Relaxed structures: C2/m NbAs2(10-1) on Pm-3m NdZn(111)

3 cells of NbAs2(10-1) on 4 of NdZn(111), with [101] along [1-21]; the film is strained by +2.1% and +1.1% in the plane and −0.9% along its normal. The learned potential PET-MAD placed the film on the substrate, for up to three pairs of terminations. DFT then relaxed up to 6 Å on each side of the interface, with the rest of the substrate held and the rest of the film rigid, and the same atoms of each slab alone.

The interface (48 As, 24 Nb, 24 Nd and 24 Zn atoms), relaxed in r2SCAN+rVV10:
120
Lattice="0 8.9453 0 -10.3292 0 0 0 0 40.32" pbc="T T F"
Zn -5.172 2.974 7.074
Zn -0.007 2.974 7.074
Zn -7.754 7.447 7.074
Zn -2.589 7.447 7.074
Nd -7.753 1.481 7.567
Nd -2.588 1.481 7.567
Nd -5.17 5.953 7.567
Nd -0.006 5.953 7.567
Zn -7.755 4.463 8.674
Zn -2.59 4.463 8.674
Zn -5.173 8.935 8.674
Zn -0.008 8.935 8.674
Nd -5.17 2.979 9.995
Nd -0.006 2.979 9.995
Nd -7.753 7.452 9.995
Nd -2.588 7.452 9.995
Zn -7.748 1.492 10.901
Zn -2.584 1.492 10.901
Zn -5.166 5.964 10.901
Zn -0.002 5.964 10.901
Nd -5.165 0 12.106
Nd 0 0 12.106
Nd -7.747 4.473 12.106
Nd -2.582 4.473 12.106
Zn -5.165 2.982 13.16
Zn 0 2.982 13.16
Zn -7.747 7.454 13.16
Zn -2.582 7.454 13.16
Nd -7.685 1.532 14.133
Nd -2.646 1.531 14.081
Nd -10.306 5.802 14.153
Nd -5.147 5.948 14.19
Zn -7.656 4.421 15.11
Zn -2.565 4.422 15.144
Zn -10.299 8.626 15.169
Zn -5.143 0.336 15.585
Nd -0.004 2.445 16.166
Nd -2.767 7.589 16.219
Nd -7.535 7.579 16.28
Nd -5.102 3.211 16.643
Zn -10.301 6.7 17.027
Zn -2.804 1.442 17.172
Zn -7.509 1.543 17.186
Zn -5.118 6.102 17.487
Nd -8.307 4.587 18.063
Nd -1.828 4.602 18.107
Nd -5.143 0.126 19.24
As -10.202 2.57 19.16
As -6.896 6.801 19.22
As -3.271 6.819 19.259
Nd -1.045 8.786 19.299
As -3.527 2.797 19.356
As -6.53 2.877 19.36
As -10.182 6.144 19.673
Nb -5.036 5.161 20.343
Nb -8.456 2.613 21.193
Nb -1.585 2.694 21.24
Nb -8.124 5.787 21.229
Nb -1.916 5.764 21.198
Nb -5.018 2.498 21.45
As -3.19 0.597 21.64
As -6.821 0.587 21.735
As -10.162 0.709 21.786
As -10.164 4.386 22.28
As -6.633 4.234 22.444
As -3.443 4.254 22.446
As -5.02 6.96 23.032
As -8.507 7.21 23.215
As -1.515 7.203 23.18
As -1.579 1.833 23.748
As -8.45 1.84 23.768
As -5.01 1.758 23.903
Nb -6.724 8.773 24.32
Nb -3.296 8.76 24.291
Nb -10.183 8.829 24.355
Nb -10.176 5.73 24.826
Nb -6.733 5.73 24.826
Nb -3.29 5.73 24.826
As -8.455 3.723 25.35
As -5.012 3.723 25.35
As -1.569 3.723 25.35
As -8.455 7.495 25.994
As -5.012 7.495 25.994
As -1.569 7.495 25.994
As -10.177 1.068 26.71
As -6.733 1.068 26.71
As -3.29 1.068 26.71
As -10.176 4.84 27.354
As -6.733 4.84 27.354
As -3.29 4.84 27.354
Nb -8.455 2.833 27.878
Nb -5.012 2.833 27.878
Nb -1.569 2.833 27.878
Nb -8.457 8.725 28.45
Nb -5.014 8.725 28.45
Nb -1.571 8.725 28.45
As -10.179 6.716 28.923
As -6.736 6.716 28.923
As -3.293 6.716 28.923
As -10.178 1.548 29.576
As -6.735 1.548 29.576
As -3.292 1.548 29.576
As -8.457 4.143 30.229
As -5.014 4.143 30.229
As -1.571 4.143 30.229
As -8.453 7.914 31.085
As -5.01 7.914 31.085
As -1.567 7.914 31.085
Nb -10.178 5.85 31.419
Nb -6.735 5.85 31.419
Nb -3.292 5.85 31.419
Nb -10.181 2.801 31.912
Nb -6.738 2.801 31.912
Nb -3.295 2.801 31.912
As -8.456 0.933 32.528
As -5.013 0.933 32.528
As -1.57 0.933 32.528
As -8.454 4.582 33.025
As -5.011 4.582 33.025
As -1.568 4.582 33.025

The strained slab of C2/m NbAs2(10-1) alone (48 As and 24 Nb atoms), relaxed in r2SCAN+rVV10:
72
Lattice="0 8.9453 0 -10.3292 0 0 0 0 26.88" pbc="T T F"
As -10.003 3.463 6.68
As -6.56 3.463 6.68
As -3.117 3.463 6.68
As -10.003 7.153 7.236
As -6.56 7.153 7.236
As -3.117 7.153 7.236
Nb -8.283 5.281 7.812
Nb -4.839 5.28 7.812
Nb -1.396 5.28 7.812
Nb -8.282 2.267 8.352
Nb -4.839 2.267 8.352
Nb -1.396 2.267 8.352
As -10.004 0.184 8.708
As -6.561 0.184 8.708
As -3.118 0.184 8.708
As -10.004 4.016 9.516
As -6.561 4.016 9.516
As -3.118 4.016 9.516
As -8.281 6.516 10.201
As -4.838 6.516 10.201
As -1.395 6.516 10.201
As -8.282 1.397 10.859
As -4.838 1.397 10.859
As -1.395 1.397 10.859
Nb -10.003 8.33 11.324
Nb -6.56 8.33 11.324
Nb -3.117 8.33 11.324
Nb -10.003 5.289 11.915
Nb -6.56 5.289 11.915
Nb -3.117 5.289 11.915
As -8.282 3.282 12.438
As -4.839 3.282 12.438
As -1.396 3.282 12.438
As -8.282 7.054 13.082
As -4.839 7.054 13.082
As -1.396 7.054 13.082
As -10.003 0.627 13.798
As -6.56 0.627 13.798
As -3.117 0.627 13.798
As -10.003 4.399 14.443
As -6.56 4.399 14.443
As -3.117 4.399 14.443
Nb -8.281 2.392 14.966
Nb -4.838 2.392 14.966
Nb -1.395 2.392 14.966
Nb -8.284 8.284 15.538
Nb -4.84 8.284 15.538
Nb -1.397 8.284 15.538
As -10.005 6.276 16.011
As -6.562 6.276 16.011
As -3.119 6.276 16.011
As -10.005 1.107 16.664
As -6.562 1.107 16.664
As -3.119 1.107 16.664
As -8.284 3.702 17.317
As -4.841 3.702 17.317
As -1.398 3.702 17.317
As -8.28 7.473 18.173
As -4.837 7.473 18.173
As -1.394 7.473 18.173
Nb -10.004 5.41 18.508
Nb -6.561 5.41 18.508
Nb -3.118 5.41 18.508
Nb -10.008 2.36 19
Nb -6.565 2.36 19
Nb -3.122 2.36 19
As -8.283 0.492 19.616
As -4.84 0.492 19.616
As -1.397 0.492 19.616
As -8.281 4.141 20.113
As -4.838 4.141 20.113
As -1.395 4.141 20.113

The interface (48 As, 24 Nb, 24 Nd and 24 Zn atoms), relaxed in r2SCAN+rVV10:
120
Lattice="0 8.9453 0 -10.3292 0 0 0 0 40.32" pbc="T T F"
Nd -7.761 4.455 7.057
Nd -2.597 4.455 7.057
Nd -5.179 8.928 7.057
Nd -0.014 8.928 7.057
Zn -5.177 2.967 8.025
Zn -0.013 2.967 8.025
Zn -7.76 7.439 8.025
Zn -2.595 7.439 8.025
Nd -7.757 1.482 9.146
Nd -2.592 1.482 9.146
Nd -5.175 5.954 9.146
Nd -0.01 5.954 9.146
Zn -7.75 4.471 10.154
Zn -2.586 4.471 10.154
Zn -5.168 8.943 10.154
Zn -0.003 8.943 10.154
Nd -5.167 2.979 11.313
Nd -0.003 2.979 11.313
Nd -7.75 7.452 11.313
Nd -2.585 7.452 11.313
Zn -7.747 1.491 12.411
Zn -2.582 1.491 12.411
Zn -5.165 5.964 12.411
Zn 0 5.964 12.411
Nd -5.165 0 13.465
Nd 0 0 13.465
Nd -7.747 4.473 13.465
Nd -2.582 4.473 13.465
Zn -5.153 3.034 14.293
Zn -2.635 7.465 14.384
Zn -10.269 2.944 14.656
Zn -7.874 7.31 14.876
Nd -0.234 5.919 15.333
Nd -7.624 1.345 15.462
Nd -2.542 1.352 15.473
Nd -5.053 6.3 15.926
Zn -7.977 4.731 16.496
Zn -10.16 8.669 16.465
Zn -2.238 4.138 16.887
Zn -4.934 0.099 17.343
Nd -5.242 3.213 17.377
Nd -9.879 2.408 17.895
Zn -10.258 5.599 18.154
Zn -2.956 1.851 18.326
Zn -7.029 1.43 18.461
Nd -8.169 7.577 18.561
Nd -1.985 7.717 18.631
Zn -5.096 7.326 19.167
As -8.451 4.746 19.649
As -5.03 4.892 19.636
As -1.659 4.773 19.677
As -4.993 1.269 19.985
As -1.49 1.255 20.158
As -8.534 1.159 20.327
Nb -6.765 3.063 20.818
Nb -3.335 3.094 20.834
Nb -10.23 3.122 20.958
Nb -10.22 6.052 21.35
Nb -6.75 6.047 21.378
Nb -3.349 6.055 21.393
As -5.059 8.045 21.742
As -1.61 8.089 21.721
As -8.504 8.066 21.761
As -5.063 4.306 22.534
As -8.473 4.371 22.564
As -1.624 4.376 22.576
As -6.77 1.811 23.215
As -3.33 1.803 23.207
As -10.217 1.786 23.251
As -10.22 6.954 23.851
As -6.749 6.971 23.86
As -3.345 6.978 23.865
Nb -1.613 0.027 24.344
Nb -8.49 0.025 24.352
Nb -5.051 0.051 24.355
Nb -8.492 3.069 24.937
Nb -5.049 3.069 24.937
Nb -1.606 3.069 24.937
As -10.214 5.076 25.46
As -6.771 5.076 25.46
As -3.328 5.076 25.46
As -10.214 1.304 26.104
As -6.771 1.304 26.104
As -3.328 1.304 26.104
As -8.493 7.731 26.82
As -5.05 7.731 26.82
As -1.607 7.731 26.82
As -8.492 3.958 27.465
As -5.049 3.958 27.465
As -1.606 3.958 27.465
Nb -10.214 5.966 27.988
Nb -6.771 5.966 27.988
Nb -3.328 5.966 27.988
Nb -10.216 0.074 28.56
Nb -6.773 0.074 28.56
Nb -3.33 0.074 28.56
As -8.495 2.082 29.033
As -5.052 2.082 29.033
As -1.609 2.082 29.033
As -8.494 7.251 29.686
As -5.051 7.251 29.686
As -1.608 7.251 29.686
As -10.217 4.656 30.339
As -6.774 4.656 30.339
As -3.33 4.656 30.339
As -10.212 0.885 31.195
As -6.769 0.885 31.195
As -3.326 0.885 31.195
Nb -8.494 2.948 31.53
Nb -5.051 2.948 31.53
Nb -1.608 2.948 31.53
Nb -8.497 5.998 32.023
Nb -5.054 5.998 32.023
Nb -1.611 5.998 32.023
As -10.216 7.866 32.639
As -6.772 7.866 32.639
As -3.329 7.866 32.639
As -10.213 4.217 33.136
As -6.77 4.217 33.136
As -3.327 4.217 33.136
